Relaxed structures: amorphous Hf51La23Si21Ta5 oxide

A learned potential made each cell by melting and quenching, and DFT then relaxed it at 0 K.

A cell of the glass, with its volume free (Hf17La8O65Si7Ta2), relaxed in r2SCAN+rVV10:
99
Lattice="11.14 0 0 0 11.14 0 0 0 11.14" pbc="T T T"
O 10.38 6.256 0.193
O 10.015 3.752 0.588
O 7.137 3.35 0.702
O 2.617 10.348 0.701
Si 3.516 4.443 0.764
O 5.71 10.998 0.786
O 2.075 3.698 1.133
Si 1.558 9.179 1.051
O 8.544 10.421 1.074
O 4.618 3.356 1.238
O 0.031 9.715 1.267
Hf 6.79 9.377 1.445
O 3.44 5.839 1.577
O 8.089 7.741 1.745
Hf 10.146 0.218 1.774
La 0.956 6.224 1.767
O 0.797 1.294 1.869
Si 6.089 3.243 1.898
O 9.214 2.021 2.213
Si 9.725 3.607 2.181
O 5.125 8.541 2.186
O 1.853 8.418 2.481
O 6.207 1.876 2.764
O 8.577 4.49 2.844
O 11.105 4.019 2.998
La 3.943 10.399 3.048
O 3.4 1.557 3.134
Hf 1.734 2.616 3.071
O 5.958 4.309 3.173
O 10.465 7.615 3.221
La 4.908 6.677 3.43
O 7.396 9.603 3.506
Hf 8.491 7.898 3.678
O 10.098 10.654 3.675
O 3.2 4.058 3.904
Hf 0.393 9.215 3.935
La 7.818 0.787 4.185
Hf 4.792 2.536 4.343
O 7.18 6.541 4.302
O 2.153 10.025 4.452
Hf 7.626 4.522 4.603
O 0.851 2.289 4.763
O 5.228 0.543 4.851
O 3.123 6.678 5.003
O 4.511 9.009 5.119
O 8.969 2.873 5.16
O 6.556 2.853 5.343
Hf 10.779 3.779 5.265
O 9.48 5.465 5.306
O 1.176 5.075 5.58
Ta 2.982 4.853 5.656
O 5.11 5.167 5.745
O 0.634 8.378 5.675
O 8.93 8.318 5.89
Hf 2.624 8.501 5.909
O 3.69 2.822 6.027
O 7.918 0.17 6.471
Hf 4.982 10.518 6.47
O 7.452 5.122 6.847
Hf 8.986 6.51 6.956
O 3.174 10.053 7.15
O 10.899 3.515 7.239
Si 5.832 5.106 7.205
Hf 8.297 9.552 7.305
La 7.743 2.405 7.445
O 6.313 9.293 7.379
O 3.153 4.641 7.653
O 5.236 1.027 7.75
O 2.575 7.421 7.765
Hf 3.931 2.569 8.034
O 5.678 3.696 8.004
O 1.974 1.929 8.061
O 5.363 6.322 8.146
O 10.449 1.206 8.158
Si 0.446 2.431 8.183
O 7.95 7.719 8.348
O 10.174 6.152 8.417
O 9.47 10.03 8.955
Ta 3.095 6.024 9.07
Hf 5.923 8.095 9.102
O 8.897 3.671 9.336
La 2.633 9.319 9.345
Si 10.453 0.117 9.381
O 4.927 9.881 9.385
O 7.368 1.304 9.652
O 0.466 3.062 9.695
O 0.821 10.804 9.666
O 1.422 5.672 9.78
Hf 10.628 4.895 9.878
O 3.996 1.663 9.976
O 4.087 7.433 9.955
Hf 5.571 0.478 10.072
O 3.768 4.6 10.297
O 6.976 8.538 10.693
O 10.034 0.928 10.762
Hf 8.568 2.474 10.823
La 9.375 8.248 10.93
La 1.87 1.552 10.958
O 1.402 8.053 11.062

A cell of the glass, with its volume free (Hf18La8O67Si7Ta2), relaxed in r2SCAN+rVV10:
102
Lattice="11.3679 0 0 0 11.3679 0 0 0 11.3679" pbc="T T T"
Si 3.359 1.332 0.07
O 10.146 2.451 0.131
O 1.735 1.613 0.177
Hf 9.244 9.885 0.206
O 3.45 5.612 0.262
O 10.811 8.726 0.318
O 5.923 4.62 0.358
La 8.554 4.545 0.487
O 3.793 11.265 0.625
O 6.017 7.623 0.732
Hf 1.379 5.327 0.875
O 6.246 10.699 0.927
O 4.305 2.258 1.002
Hf 11.208 1.052 1.095
La 2.315 9.278 1.112
Hf 4.312 4.204 1.435
O 1.491 7.164 1.654
O 9.69 11.244 1.777
O 8.254 9.157 1.864
O 1.25 11.145 2.04
O 2.379 4.126 2.156
Ta 6.336 8.788 2.156
Hf 5.121 0.593 2.397
O 11.235 5.249 2.459
O 7.95 4.115 2.612
O 4.274 8.569 2.62
O 6.449 1.922 2.819
O 11.357 2.068 2.778
O 5.291 4.218 3.155
Si 6.76 3.429 3.429
Hf 0.522 6.978 3.427
O 10.662 8.507 3.415
O 6.007 10.448 3.42
O 3.6 1.163 3.533
Hf 9.62 10.139 3.473
O 6.734 7.926 3.736
Hf 1.484 0.728 3.829
Hf 0.083 3.721 3.895
O 2.116 8.247 4.032
Si 3.755 8.04 4.11
O 11.093 11.093 4.428
O 1.504 5.226 4.482
O 4.02 6.524 4.624
La 3.571 3.545 4.739
O 1.486 2.525 4.797
O 6.813 3.367 5.04
O 10.01 3.811 5.124
O 8.512 10.108 5.103
O 2.272 10.833 5.121
Hf 6.603 9.444 5.223
O 4.541 8.917 5.288
O 0.173 7.14 5.491
La 0.654 9.416 5.868
Ta 1.581 6.029 6.239
O 6.174 10.956 6.47
La 3.894 11.31 6.634
La 8.359 3.768 6.652
O 3.273 4.963 6.662
O 3.914 2.337 6.757
La 5.031 6.804 6.815
O 7.209 8.412 6.944
O 2.328 7.614 7.013
O 0.425 5.11 7.249
O 7.2 5.709 7.23
O 1.898 10.469 7.752
La 8.022 10.544 7.859
O 4.153 9.124 8.072
O 10.057 0.159 8.204
Hf 3.837 3.713 8.22
O 7.783 1.625 8.326
O 0.072 8.906 8.508
Hf 7.944 6.967 8.572
O 5.773 3.305 8.677
O 1.877 3.667 8.737
O 9.865 6.33 8.657
O 10.015 3.473 8.782
O 4.447 5.58 8.909
Hf 2.234 8.515 8.887
Hf 0.432 10.927 9.072
Hf 0.022 4.841 9.195
O 6.023 7.668 9.175
O 0.557 1.592 9.312
Si 6.745 2.32 9.423
Si 4.998 8.876 9.415
O 1.271 6.843 9.616
Hf 9.596 1.726 9.686
O 5.897 10.176 9.694
O 8.858 8.669 9.788
O 3.299 2.051 9.903
Si 1.646 2.577 10.01
Hf 10.736 7.638 10.019
O 7.449 5.926 10.182
O 5.843 1.245 10.307
O 1.71 9.894 10.317
O 7.882 2.821 10.446
O 3.86 8.276 10.414
O 8.075 11.286 10.452
Hf 5.36 6.204 10.646
Si 6.483 11.215 10.797
O 10.61 11.281 10.768
O 1.007 3.857 10.857
O 10.785 5.781 11.042

A cell of the glass, with its volume free (Hf18La8O67Si7Ta2), relaxed in r2SCAN+rVV10:
102
Lattice="11.1146 0 0 0 11.1146 0 0 0 11.1146" pbc="T T T"
O 9.703 10.254 0.092
O 1.743 1.868 0.165
O 7.123 0.024 0.446
O 4.389 4.617 0.422
O 2.62 10.521 0.448
Hf 0.51 10.912 0.415
O 6.055 6.713 0.617
O 9.337 3.83 0.689
O 4.534 1.033 0.804
La 0.83 4.144 0.794
O 3.543 7.263 1
O 0.444 8.917 0.993
Si 4.651 6.049 1.086
O 5.184 9.607 1.205
Si 5.769 0.04 1.341
O 8.586 8.448 1.652
Hf 2.77 1.257 1.992
O 9.185 1.662 2.155
Si 9.172 3.238 2.202
O 0.93 0.391 2.304
Hf 1.415 7.684 2.281
O 2.372 3.159 2.384
O 1.847 5.724 2.443
La 6.58 8.033 2.627
O 4.938 5.77 2.679
O 6.279 0.307 2.849
O 7.753 3.85 2.777
La 8.942 10.636 2.773
O 10.463 3.894 2.968
O 2.555 8.668 3.496
O 4.812 3.476 3.649
Hf 3.149 4.683 3.574
O 11.052 7.601 3.618
O 3.451 0.616 3.678
Ta 6.38 4.647 3.737
O 6.904 6.315 4.33
O 7.607 9.459 4.402
O 5.213 8.527 4.654
O 10.297 10.351 4.693
La 5.407 1.407 4.832
La 1.533 11.007 4.836
Hf 11.031 3.737 4.935
O 10.946 1.775 5.007
O 2.06 3.827 5.031
O 3.71 6.06 5.01
Si 11.101 7.346 5.227
Hf 3.305 8.013 5.312
O 8.021 1.415 5.385
Si 6.404 9.342 5.427
O 6.501 3.992 5.506
O 0.21 5.769 5.511
O 9.287 4.188 5.801
O 1.272 8.196 5.81
Hf 9.669 0.475 6.094
O 5.694 10.625 6.121
O 3.284 1.649 6.157
O 9.882 7.778 6.259
O 3.163 9.807 6.482
Hf 7.96 2.991 6.698
Ta 2.549 3.165 6.827
La 5.781 6.095 6.772
O 6.751 8.571 6.84
O 0.63 3.353 7.049
O 0.409 0.238 7.105
O 4.217 7.676 7.182
O 6.136 2.197 7.349
O 3.834 4.377 7.496
O 9.515 2.013 7.588
La 10.169 5.461 7.752
Hf 8.749 8.545 7.752
Hf 4.848 9.559 7.772
O 8.77 10.557 7.775
O 7.866 6.724 8.07
La 1.302 9.185 8.069
O 0.987 6.565 8.335
O 8.196 4.132 8.425
Hf 0.214 1.75 8.545
O 2.288 2.29 8.648
Si 6.033 1.546 8.805
O 6.046 11.043 8.852
O 10.319 8.413 9.06
O 5.607 5.535 9.175
O 3.524 10.266 9.162
O 4.714 2.252 9.532
O 10.84 3.67 9.51
Hf 4.156 4.305 9.549
O 1.104 0.087 9.576
O 5.288 8.398 9.559
O 7.384 1.842 9.677
O 7.931 8.88 9.775
Si 1.509 6.551 9.852
Hf 6.951 7.018 9.896
Hf 8.24 10.957 9.925
Hf 3.059 0.923 10.043
Hf 8.979 3.133 9.966
O 2.379 5.171 10.044
O 2.309 7.974 9.951
O 9.895 1.288 10.053
O 8.676 6.47 10.683
Hf 3.871 8.933 10.881
O 0.397 6.511 11.082
Hf 9.76 8.097 11.103

A cell of the glass, with its volume free (Hf17La7O63Si8Ta), relaxed in r2SCAN+rVV10:
96
Lattice="10.9175 0 0 0 10.9175 0 0 0 10.9175" pbc="T T T"
Hf 4.424 0.575 0.23
La 8.023 8.311 0.181
O 3.127 7.379 0.256
Hf 1.098 4.038 0.443
O 2.403 0.198 0.639
O 9.062 6.035 0.614
O 6.766 4.434 0.72
O 8.103 2.107 0.825
La 4.767 5.894 0.938
O 4.685 9.623 1.08
Si 9.606 1.697 1.17
Si 7.793 5.47 1.479
La 2.258 9.018 1.534
O 6.848 6.807 1.598
O 10.608 2.845 1.709
O 5.103 1.074 2.015
O 9.639 8.678 2.107
O 7.367 9.946 2.055
O 9.611 0.498 2.278
O 4.516 4.101 2.483
O 1.421 4.562 2.461
La 6.448 2.748 2.709
Si 8.874 10.008 2.656
O 8.222 4.675 2.819
Hf 5.438 10.063 2.924
O 3.62 6.656 3.046
Hf 3.039 4.786 3.562
O 0.938 9.165 3.556
O 3.593 9.442 3.694
La 10.231 4.115 3.782
O 6.017 0.546 4.294
Hf 10.3 8.085 4.317
O 5.924 8.477 4.262
O 8.955 9.865 4.272
O 8.56 7.221 4.545
O 0.205 6.245 4.759
Hf 4.166 7.506 4.847
O 8.418 2.443 4.855
O 3.277 3.317 5.019
Hf 1.953 9.921 5.114
O 3.135 0.672 5.204
O 5.224 5.643 5.32
O 0.628 0.778 5.408
O 5.842 3.114 5.381
O 2.824 5.743 5.447
Hf 7.257 8.046 5.74
Hf 4.944 1.163 5.815
O 0.668 3.712 5.77
O 2.699 8.278 5.865
La 9.415 0.371 6.017
Si 7.318 2.75 6.005
O 10.814 8.969 6.116
Hf 1.896 2.112 6.21
Ta 4.314 4.411 6.4
Hf 1.043 5.597 6.483
O 6.86 1.379 6.826
O 5.341 7.802 6.755
O 7.881 9.63 6.825
O 7.619 6.526 6.95
O 7.923 3.846 6.998
O 3.851 2.332 7.153
O 2.051 10.265 7.339
O 4.905 10.547 7.252
O 10.032 5.437 7.54
Si 8.377 5.304 7.564
O 2.665 4.716 7.69
O 1.253 7.023 8.011
Si 3.499 10.14 8.036
O 5.211 4.115 8.053
O 1.577 2.023 8.19
Hf 0.246 8.79 8.238
Si 5.168 7.812 8.374
Hf 6.862 10.611 8.363
O 10.56 10.874 8.394
O 8.445 1.423 8.613
O 3.719 8.632 8.615
Hf 3.301 3.119 9.077
O 6.354 8.687 9.06
O 3.417 0.334 9.229
O 8.077 5.202 9.159
O 4.746 6.482 9.182
O 9.781 7.818 9.276
Si 9.409 0.458 9.432
Hf 2.626 6.556 9.502
La 6.879 3.07 9.674
Hf 10.031 5.774 9.74
Hf 1.423 0.579 9.764
O 8.423 10.178 9.8
O 6.031 0.532 9.889
O 1.231 9.412 9.858
O 10.483 3.883 10.141
O 4.686 2.587 10.414
O 2.991 4.736 10.369
O 1.969 2.44 10.576
O 0.904 6.036 10.628
O 10.314 0.995 10.699

A cell of the glass, with its volume free (Hf17La8O65Si7Ta2), relaxed in r2SCAN+rVV10:
99
Lattice="11.0323 0 0 0 11.0323 0 0 0 11.0323" pbc="T T T"
O 1.966 10.017 0.213
O 2.25 7.374 0.288
Si 10.086 5.319 0.429
Hf 6.044 0.552 0.496
O 4.351 4.836 0.554
O 6.919 2.358 0.797
Hf 0.694 8.555 0.792
Hf 2.77 0.691 0.869
O 10.803 6.635 1.042
La 2.237 5.247 1.138
O 5.546 9.538 1.19
Si 9.339 0.424 1.295
O 10.145 9.988 1.327
O 7.794 10.854 1.33
O 8.989 4.81 1.504
O 4.559 1.556 1.596
La 8.112 8.562 1.855
La 6.017 3.979 2.019
O 1.208 0.969 2.278
O 9.516 1.506 2.469
O 3.432 10.661 2.591
O 3.782 7.499 2.749
O 1.189 8.63 2.802
Hf 4.882 9.105 3.037
O 3.656 3.372 3.251
O 11.02 3.984 3.331
O 9.056 7.076 3.487
O 6.545 8.079 3.535
O 6.2 2.231 3.615
Hf 9.36 5.067 3.582
Hf 4.392 1.345 3.717
Hf 11 2.011 3.652
O 2.241 5.566 3.666
Hf 1.638 10.445 3.742
O 7.563 4.367 3.833
Hf 2.355 7.537 4.1
O 5.734 10.719 4.108
O 10.867 0.085 4.404
Si 3.269 4.488 4.352
O 2.435 1.134 4.468
O 8.358 9.922 4.585
O 3.383 9.339 4.675
O 4.677 5.221 4.776
O 9.308 2.625 5.136
Hf 7.86 7.578 5.083
Hf 7.28 2.735 5.158
Si 6.935 10.468 5.225
O 1.033 9.135 5.418
O 9.14 5.686 5.639
O 2.562 3.989 5.703
O 4.518 1.884 5.767
O 0.595 2.22 5.845
Hf 10.17 9.919 5.898
O 2.85 7.215 6.016
O 7.029 0.825 6.067
O 6.522 9.148 6.097
Si 5.459 5.239 6.222
O 6.358 6.616 6.188
Hf 2.593 1.966 6.309
O 6.415 3.97 6.383
O 9.133 8.278 6.408
Hf 2.84 9.211 6.762
O 9.556 0.565 7.048
Ta 10.156 2.39 7.01
O 2.799 0.12 7.147
La 2.075 5.629 7.442
O 4.469 5.258 7.506
O 8.711 3.535 7.646
Hf 9.456 5.542 7.551
O 0.094 4.259 7.694
O 10.965 9.637 7.783
Hf 6.188 8.017 7.876
O 4.498 9.173 7.921
O 10.959 6.867 7.955
La 5.143 0.946 8.163
O 2.5 2.657 8.217
O 7.767 6.491 8.406
O 2.022 8.252 8.466
Si 0.39 8.299 8.568
O 10.867 2.038 8.846
O 7.227 9.251 8.874
O 5.445 3.027 9.152
La 9.091 10.402 9.267
O 5.213 6.939 9.384
Ta 1.248 3.168 9.529
O 2.527 4.801 9.63
Hf 4.781 4.834 9.607
O 6.958 0.758 9.685
La 8 2.865 9.97
O 9.257 5.453 10.014
Si 7.735 6.209 10.024
O 10.733 8.544 10.011
O 4.288 0.178 10.396
O 6.766 4.966 10.404
La 3.916 8.709 10.377
O 9.508 1.082 10.862
O 2.045 2.316 10.951
O 0.208 4.264 10.966
O 7.762 7.413 11.029

A cell of the glass, with its volume free (Hf18La8O67Si7Ta2), relaxed in r2SCAN+rVV10:
102
Lattice="11.0336 0 0 0 11.0336 0 0 0 11.0336" pbc="T T T"
O 8.609 10.194 0.124
La 10.067 1.34 0.247
O 7.876 2.027 0.158
Hf 6.442 9.53 0.241
O 1.493 5.19 0.426
O 8.927 5.593 0.567
Si 5.205 6.273 0.783
O 6.237 7.534 0.832
Si 9.808 9.254 0.828
O 4.825 10.851 0.76
Si 3.183 11.008 0.766
O 0.126 10.18 0.918
O 6.187 4.991 0.971
O 3.055 1.526 1.139
La 5.823 2.546 1.243
Hf 10.763 4.707 1.262
O 0.52 2.725 1.405
Hf 2.406 3.454 1.385
La 2 7.261 1.88
O 2.636 9.998 1.911
O 4.201 6.275 2.085
Hf 7.759 5.381 2.22
O 10.849 6.535 2.234
O 6.723 9.739 2.223
O 9.293 8.902 2.299
O 4.091 3.612 2.53
O 9.852 0.428 2.844
O 9.407 4.144 2.841
O 1.467 4.582 2.885
Hf 0.722 10.68 2.948
O 6.676 1.127 2.995
O 6.81 3.822 3.106
O 0.76 8.78 3.325
Hf 8.183 10.444 3.433
La 4.697 10.612 3.393
O 8.204 6.75 3.524
O 2.275 0.841 3.684
Hf 10.136 7.614 3.833
Hf 4.43 5.037 3.965
Si 9.781 4.066 4.448
Hf 6.884 2.415 4.536
O 2.836 6.23 4.491
O 5.836 6.335 4.504
O 8.778 8.972 4.712
O 10.438 5.536 4.804
O 11.022 3.098 4.883
O 6.354 9.679 4.891
Hf 1.458 4.693 4.961
Si 2.15 0.28 5.221
O 8.07 0.786 5.158
O 5.228 1.15 5.188
O 3.147 3.7 5.221
Hf 7.18 7.659 5.231
O 3.112 9.985 5.155
O 0.545 10.955 5.23
O 8.502 3.54 5.322
O 5.577 3.744 5.437
O 0.139 7.88 5.608
O 8.526 6.436 6.204
La 2.524 7.959 6.227
O 2.541 1.323 6.37
Ta 6.553 10.951 6.398
La 10.159 1.38 6.518
Hf 4.18 2.481 6.463
O 1.207 5.55 6.801
La 6.969 4.902 7.05
Hf 10.447 6.696 6.978
O 6.23 7.414 6.989
O 6.486 1.74 7.247
O 8.018 10.166 7.227
O 5.129 10.153 7.288
O 10.883 3.043 7.892
O 4.23 3.999 7.949
O 3.757 6.978 7.958
O 2.679 9.682 8.077
O 0.964 7.686 8.215
O 9.387 7.92 8.249
O 8.353 3.47 8.483
O 3.97 1.61 8.598
O 9.962 5.48 8.733
O 9.077 0.857 8.896
Si 9.906 3.828 8.89
Hf 5.49 7.372 8.876
Hf 8.876 9.746 8.985
Hf 4.294 10.64 9.004
O 10.88 10.149 9.139
La 2.301 5.721 9.197
O 6.954 5.934 9.158
Hf 7.333 1.795 9.269
Si 4.254 3.071 9.299
Ta 1.411 9.134 9.375
O 6.363 0.024 9.646
O 7.394 8.442 9.702
O 5.741 2.986 9.901
Hf 8.663 6.732 9.856
O 4.848 8.962 9.966
O 2.581 10.683 10.331
O 3.21 3.566 10.415
O 10.269 3.6 10.448
O 4.44 6.232 10.392
O 1.967 7.885 10.657
O 9.953 8.061 10.804
